Relaxed structures from a DFT study of the ligand transfer F* + AlCl(CH3)2 → Cl* + AlF(CH3)2, which hands Cl to a top Al atom (originally bonded to 3 O and 3 F; already with 1 Cl in place of as many F) on fluorinated α-Al2O3(0001), with 15.3 F per nm²

They can include metastable forms and reference structures, such as a clean host or a free molecule. Learned potentials proposed many of the starting structures, and made any amorphous part.

A slab (Al43C2Cl2F41H6O42), relaxed in r2SCAN+rVV10 with the first 28 atoms held:
136
Lattice="12.5758 0 0 -6.2879 10.891 0 0 0 22.5" pbc="T T F"
F 10.91 0.639 6
F 1.387 1.123 6
F 3.873 1.349 6
F 6.419 2.195 6
F 9.472 2.679 6
F -0.618 2.905 6
F 1.928 3.751 6
F 4.981 4.235 6
F 7.466 4.461 6
F -2.563 5.307 6
F 0.489 5.791 6
F 2.975 6.017 6
F 5.521 6.863 6
F -4.002 7.347 6
F -1.516 7.573 6
F 1.03 8.419 6
F 4.082 8.903 6
F 6.568 9.129 6
F -3.462 9.975 6
F -0.409 10.459 6
F 2.077 10.684 6
Al 5.391 1.038 6.824
Al 0.899 2.593 6.824
Al 8.984 4.149 6.824
Al 4.492 5.705 6.824
Al 0.001 7.261 6.824
Al -4.491 8.817 6.824
Al 3.594 10.373 6.824
Al 0.899 9.854 7.15
Al 2.695 0.518 7.156
Al 10.781 2.073 7.155
Al 6.289 3.632 7.15
Al 1.797 5.185 7.152
Al -2.694 6.744 7.153
Al 5.39 8.298 7.152
O 4.279 0.076 8.066
O 6.779 0.56 8.062
O 9.605 0.925 8.062
O -0.205 1.628 8.08
O 2.283 2.105 8.076
O 5.114 2.481 8.063
O 7.872 3.191 8.063
O 10.372 3.668 8.064
O 0.623 4.032 8.066
O 3.381 4.741 8.063
O 5.881 5.225 8.062
O 8.706 5.596 8.066
O -1.11 6.299 8.063
O 1.387 6.778 8.062
O 4.213 7.145 8.061
O 6.974 7.861 8.068
O -3.104 8.341 8.069
O -0.276 8.701 8.059
O 2.481 9.412 8.06
O 4.981 9.889 8.067
O -4.769 10.262 8.08
Al 8.087 1.559 8.878
Al 3.595 3.11 8.879
Al -0.895 4.667 8.876
Al 7.184 6.229 8.879
Al 2.694 7.779 8.876
Al -1.789 9.336 8.877
Al 6.282 10.883 8.901
Al 5.396 1.038 9.422
Al 0.902 2.579 9.443
Al 8.981 4.157 9.419
Al 4.489 5.707 9.42
Al 0.001 7.259 9.42
Al -4.491 8.83 9.439
Al 3.588 10.368 9.42
O 8.36 0.115 10.232
O 11.185 0.488 10.228
O 3.88 1.681 10.234
O 6.698 2.042 10.24
O 9.189 2.524 10.23
O -0.627 3.224 10.243
O 2.208 3.594 10.241
O 4.712 4.081 10.237
O 7.465 4.789 10.238
O -2.286 5.154 10.237
O 0.211 5.626 10.236
O 2.964 6.33 10.232
O 5.797 6.707 10.233
O 8.298 7.196 10.249
O -1.519 7.893 10.233
O 1.304 8.259 10.232
O 3.794 8.727 10.22
O -0.671 10.288 10.219
O 1.119 0.947 10.313
O 6.559 9.452 10.265
O -3.182 9.826 10.265
Al 10.758 2.08 11.141
Al 2.737 0.54 11.184
Al 6.298 3.638 11.157
Al 1.794 5.185 11.156
Al -2.69 6.748 11.156
Al 5.366 8.289 11.157
Al 0.907 9.852 11.153
Al 8.074 1.553 11.478
Al 3.613 3.138 11.471
Al -0.898 4.668 11.469
Al 7.183 6.233 11.475
Al 2.683 7.772 11.469
Al -1.773 9.338 11.47
Al 6.229 10.889 11.518
F 7.049 0.394 12.3
F 9.596 1.235 12.278
F -0.539 1.504 12.303
F 2.604 1.99 12.317
F 5.124 2.812 12.306
F 7.613 3.035 12.303
F -1.966 3.536 12.308
F 0.616 4.344 12.299
F 3.112 4.599 12.304
F 6.164 5.071 12.309
F 8.705 5.917 12.301
F -1.381 6.132 12.31
F 1.647 6.622 12.3
F 4.191 7.433 12.294
F 6.661 7.681 12.316
F -2.785 8.177 12.319
F -0.262 9.005 12.297
F 2.215 9.246 12.297
F 5.109 9.731 12.254
F -2.155 10.858 12.266
Cl -4.762 10.397 12.939
H 7.594 4.948 14.694
H -0.505 5.017 14.746
H -0.277 3.26 14.79
H 8.827 6.191 14.978
Al 9.835 3.83 15.191
C -0.821 4.093 15.239
Cl 9.127 1.839 15.333
C 8.473 5.206 15.287
H -0.484 4.167 16.279
H 8.131 5.293 16.324

A slab (Al43C2Cl2F41H6O42), relaxed in r2SCAN+rVV10 with the first 28 atoms held:
136
Lattice="12.5758 0 0 -6.2879 10.891 0 0 0 22.5" pbc="T T F"
F 10.91 0.639 6
F 1.387 1.123 6
F 3.873 1.349 6
F 6.419 2.195 6
F 9.472 2.679 6
F -0.618 2.905 6
F 1.928 3.751 6
F 4.981 4.235 6
F 7.466 4.461 6
F -2.563 5.307 6
F 0.489 5.791 6
F 2.975 6.017 6
F 5.521 6.863 6
F -4.002 7.347 6
F -1.516 7.573 6
F 1.03 8.419 6
F 4.082 8.903 6
F 6.568 9.129 6
F -3.462 9.975 6
F -0.409 10.459 6
F 2.077 10.684 6
Al 5.391 1.038 6.824
Al 0.899 2.593 6.824
Al 8.984 4.149 6.824
Al 4.492 5.705 6.824
Al 0.001 7.261 6.824
Al -4.491 8.817 6.824
Al 3.594 10.373 6.824
Al 0.899 9.855 7.15
Al 2.695 0.518 7.156
Al 10.781 2.073 7.155
Al 6.289 3.631 7.15
Al 1.797 5.185 7.152
Al -2.694 6.744 7.153
Al 5.39 8.298 7.152
O 4.279 0.076 8.065
O 6.779 0.56 8.062
O 9.605 0.925 8.062
O -0.205 1.627 8.08
O 2.283 2.105 8.076
O 5.114 2.481 8.063
O 7.872 3.192 8.063
O 10.372 3.669 8.064
O 0.623 4.032 8.065
O 3.381 4.741 8.063
O 5.88 5.225 8.062
O 8.706 5.596 8.066
O -1.11 6.299 8.064
O 1.387 6.778 8.062
O 4.213 7.145 8.061
O 6.974 7.861 8.069
O -3.104 8.34 8.069
O -0.276 8.701 8.059
O 2.481 9.412 8.06
O 4.981 9.889 8.067
O -4.769 10.262 8.08
Al 8.087 1.559 8.879
Al 3.594 3.111 8.878
Al -0.894 4.666 8.876
Al 7.184 6.229 8.879
Al 2.693 7.779 8.876
Al -1.789 9.336 8.876
Al 6.282 10.883 8.901
Al 5.396 1.038 9.422
Al 0.902 2.579 9.443
Al 8.982 4.157 9.42
Al 4.488 5.708 9.419
Al 0.001 7.258 9.42
Al -4.491 8.829 9.439
Al 3.588 10.369 9.421
O 8.36 0.115 10.234
O 11.184 0.488 10.228
O 3.879 1.681 10.234
O 6.697 2.042 10.24
O 9.189 2.523 10.23
O -0.626 3.225 10.241
O 2.207 3.594 10.242
O 4.711 4.081 10.236
O 7.465 4.79 10.237
O -2.287 5.155 10.237
O 0.211 5.626 10.237
O 2.963 6.33 10.232
O 5.797 6.708 10.232
O -1.519 7.893 10.233
O 1.304 8.259 10.232
O 3.794 8.727 10.22
O -0.671 10.288 10.218
O 1.12 0.947 10.313
O 8.298 7.196 10.251
O 6.559 9.452 10.264
O -3.182 9.826 10.265
Al 10.759 2.082 11.142
Al 2.737 0.539 11.184
Al 6.296 3.638 11.153
Al 1.793 5.185 11.159
Al -2.69 6.748 11.156
Al 5.365 8.289 11.156
Al 0.907 9.854 11.153
Al 8.075 1.555 11.48
Al 3.613 3.137 11.471
Al -0.899 4.668 11.47
Al 7.182 6.233 11.475
Al 2.682 7.772 11.468
Al -1.773 9.338 11.469
Al 6.229 10.889 11.518
F 7.048 0.396 12.3
F 9.595 1.239 12.285
F -0.538 1.504 12.304
F 2.604 1.988 12.317
F 5.124 2.812 12.304
F 7.613 3.043 12.299
F -1.968 3.534 12.298
F 0.612 4.346 12.305
F 3.112 4.599 12.305
F 6.158 5.073 12.303
F 8.703 5.915 12.307
F -1.382 6.133 12.308
F 1.647 6.623 12.301
F 4.191 7.434 12.293
F 6.661 7.681 12.317
F -2.785 8.177 12.319
F -0.262 9.008 12.296
F 2.215 9.247 12.297
F 5.11 9.731 12.253
F -2.155 10.858 12.266
Cl -4.761 10.393 12.937
H 7.144 5.023 14.733
H -0.697 3.421 14.822
H -0.967 5.174 14.821
H 8.363 6.281 15.017
Al 9.402 3.935 15.228
Cl 8.73 1.927 15.306
C -1.259 4.231 15.291
C 8.02 5.291 15.326
H -0.924 4.287 16.332
H 7.675 5.376 16.362

A slab (Al43C2Cl2F41H6O42), relaxed in r2SCAN+rVV10 with the first 28 atoms held:
136
Lattice="12.5758 0 0 -6.2879 10.891 0 0 0 22.5" pbc="T T F"
F 10.91 0.639 6
F 1.387 1.123 6
F 3.873 1.349 6
F 6.419 2.195 6
F 9.472 2.679 6
F -0.618 2.905 6
F 1.928 3.751 6
F 4.981 4.235 6
F 7.466 4.461 6
F -2.563 5.307 6
F 0.489 5.791 6
F 2.975 6.017 6
F 5.521 6.863 6
F -4.002 7.347 6
F -1.516 7.573 6
F 1.03 8.419 6
F 4.082 8.903 6
F 6.568 9.129 6
F -3.462 9.975 6
F -0.409 10.459 6
F 2.077 10.684 6
Al 5.391 1.038 6.824
Al 0.899 2.593 6.824
Al 8.984 4.149 6.824
Al 4.492 5.705 6.824
Al 0.001 7.261 6.824
Al -4.491 8.817 6.824
Al 3.594 10.373 6.824
Al 0.899 9.854 7.149
Al 2.694 0.518 7.155
Al 10.781 2.074 7.156
Al 6.289 3.632 7.151
Al 1.796 5.186 7.151
Al -2.693 6.743 7.154
Al 5.39 8.298 7.152
O 4.279 0.077 8.066
O 6.779 0.56 8.061
O 9.605 0.925 8.062
O -0.204 1.626 8.08
O 2.284 2.104 8.075
O 5.113 2.48 8.063
O 7.872 3.192 8.064
O 10.372 3.668 8.065
O 0.624 4.033 8.065
O 3.381 4.742 8.062
O 5.881 5.226 8.062
O 8.706 5.596 8.066
O -1.11 6.298 8.064
O 1.387 6.778 8.062
O 4.214 7.145 8.06
O 6.974 7.861 8.069
O -3.104 8.34 8.068
O -0.276 8.702 8.059
O 2.481 9.413 8.06
O 4.981 9.889 8.067
O -4.769 10.263 8.08
Al 8.086 1.56 8.876
Al 3.593 3.112 8.872
Al -0.894 4.665 8.881
Al 7.185 6.229 8.881
Al 2.693 7.779 8.875
Al -1.789 9.335 8.876
Al 6.281 10.882 8.9
Al 5.395 1.038 9.422
Al 0.901 2.579 9.442
Al 8.984 4.157 9.423
Al 4.49 5.71 9.419
Al 0 7.258 9.421
Al -4.491 8.828 9.439
Al 3.589 10.37 9.421
O 8.361 0.116 10.234
O 11.183 0.49 10.23
O 3.876 1.681 10.24
O 6.696 2.042 10.239
O 9.189 2.522 10.233
O -0.623 3.226 10.239
O 2.209 3.592 10.24
O 4.715 4.08 10.232
O 7.467 4.79 10.24
O -2.286 5.156 10.24
O 0.212 5.627 10.237
O 2.964 6.332 10.228
O 5.798 6.708 10.233
O -1.518 7.893 10.234
O 1.304 8.26 10.232
O 3.794 8.728 10.22
O -0.67 10.289 10.218
O 1.123 0.95 10.315
O 8.298 7.197 10.251
O 6.558 9.453 10.262
O -3.179 9.826 10.262
Al 2.736 0.534 11.181
Al 10.76 2.089 11.155
Al 6.3 3.64 11.158
Al 1.792 5.188 11.152
Al -2.689 6.746 11.166
Al 5.365 8.289 11.156
Al 0.908 9.854 11.152
Al 8.077 1.557 11.473
Al 3.616 3.143 11.458
Al -0.898 4.666 11.479
Al 7.185 6.234 11.478
Al 2.683 7.773 11.468
Al -1.771 9.336 11.468
Al 6.226 10.89 11.516
F 7.051 0.399 12.302
F 9.586 1.246 12.302
F -0.535 1.499 12.3
F 2.614 2.004 12.346
F 5.117 2.817 12.31
F 7.602 3.03 12.306
F -1.952 3.529 12.298
F 0.623 4.345 12.304
F 3.121 4.609 12.283
F 6.16 5.073 12.307
F 8.7 5.927 12.316
F -1.376 6.136 12.309
F 1.649 6.623 12.3
F 4.191 7.433 12.293
F 6.659 7.683 12.316
F -2.782 8.182 12.32
F -0.26 9.012 12.297
F 2.216 9.248 12.297
F 5.112 9.73 12.255
F -2.151 10.863 12.26
Cl -4.752 10.387 12.92
H 4.509 1.029 14.672
H 3.9 4.469 14.847
H 2.18 4.89 14.788
Al 2.446 2.385 15.293
C 2.922 4.265 15.288
C 3.738 0.947 15.443
Cl 0.381 1.951 15.441
H -2.99 10.842 15.382
H 2.968 4.604 16.33
H 4.254 1.02 16.406

A slab (Al42Cl2F40O42), relaxed in r2SCAN+rVV10 with the first 28 atoms held:
126
Lattice="12.5758 0 0 -6.2879 10.891 0 0 0 22.5" pbc="T T F"
F 10.91 0.639 6
F 1.387 1.123 6
F 3.873 1.349 6
F 6.419 2.195 6
F 9.472 2.679 6
F -0.618 2.905 6
F 1.928 3.751 6
F 4.981 4.235 6
F 7.466 4.461 6
F -2.563 5.307 6
F 0.489 5.791 6
F 2.975 6.017 6
F 5.521 6.863 6
F -4.002 7.347 6
F -1.516 7.573 6
F 1.03 8.419 6
F 4.082 8.903 6
F 6.568 9.129 6
F -3.462 9.975 6
F -0.409 10.459 6
F 2.077 10.684 6
Al 5.391 1.038 6.824
Al 0.899 2.593 6.824
Al 8.984 4.149 6.824
Al 4.492 5.705 6.824
Al 0.001 7.261 6.824
Al -4.491 8.817 6.824
Al 3.594 10.373 6.824
Al 6.294 3.629 7.145
Al 1.794 5.191 7.146
Al -2.695 6.738 7.145
Al 0.903 9.858 7.147
Al 2.669 0.51 7.159
Al 10.797 2.058 7.168
Al 5.394 8.324 7.161
O 9.578 0.932 8.041
O 2.307 2.131 8.048
O 6.979 7.822 8.043
O 4.273 0.081 8.081
O 6.769 0.559 8.071
O -0.196 1.639 8.093
O 5.115 2.481 8.071
O 7.868 3.19 8.068
O 10.372 3.666 8.07
O 0.631 4.051 8.068
O 3.378 4.755 8.071
O 5.875 5.21 8.063
O 8.712 5.582 8.062
O -1.103 6.302 8.068
O 1.394 6.784 8.075
O 4.215 7.146 8.072
O -3.096 8.319 8.054
O -0.273 8.707 8.069
O 2.469 9.415 8.061
O 4.976 9.899 8.084
O -4.772 10.249 8.09
Al 8.088 1.561 8.88
Al 3.594 3.124 8.85
Al -0.896 4.665 8.875
Al 7.193 6.2 8.864
Al 2.699 7.801 8.873
Al -1.801 9.32 8.859
Al 12.562 0.001 9.14
Al 5.407 1.044 9.415
Al 0.896 2.59 9.407
Al 8.993 4.139 9.428
Al 4.486 5.702 9.408
Al 0.008 7.267 9.43
Al -4.529 8.789 9.388
Al 3.604 10.411 9.41
O 8.344 0.119 10.238
O 11.125 0.508 10.219
O 1.177 1.013 10.225
O 9.196 2.516 10.246
O -0.607 3.24 10.245
O 4.707 4.075 10.243
O 7.468 4.77 10.247
O -2.282 5.158 10.234
O 5.8 6.672 10.22
O 8.301 7.164 10.229
O -1.513 7.898 10.248
O 3.812 8.764 10.224
O 6.579 9.384 10.217
O -3.196 9.767 10.207
O 3.866 1.689 10.261
O 6.689 2.044 10.25
O 2.208 3.611 10.259
O 0.224 5.646 10.261
O 3.002 6.355 10.279
O 1.308 8.273 10.259
O -0.709 10.313 10.258
Al 2.679 0.473 10.9
Al 5.449 8.294 10.989
Al 10.836 2.008 11.128
Al 6.297 3.625 11.165
Al 1.797 5.221 11.17
Al -2.697 6.742 11.152
Al 0.888 9.878 11.164
Al 3.595 3.15 11.44
Al 8.121 1.564 11.477
Al -0.915 4.663 11.468
Al 7.189 6.224 11.468
Al 2.726 7.832 11.479
Al -1.814 9.343 11.468
F -2.458 10.836 12.232
F 7.065 0.427 12.317
F 9.641 1.239 12.32
F 5.061 2.793 12.322
F 7.587 3.017 12.325
F -1.956 3.515 12.281
F 0.612 4.367 12.325
F 3.092 4.562 12.342
F 6.151 5.07 12.308
F 8.694 5.926 12.32
F -1.391 6.135 12.31
F 1.736 6.651 12.343
F 4.289 7.748 12.326
F 6.674 7.718 12.263
F -2.833 8.189 12.307
F -0.317 9.082 12.339
F 2.192 9.28 12.319
F -0.384 1.708 12.413
F 2.398 1.988 12.394
Al 0.967 1.518 13.433
Cl -5.067 10.324 13.398
Cl 0.996 2.641 15.158
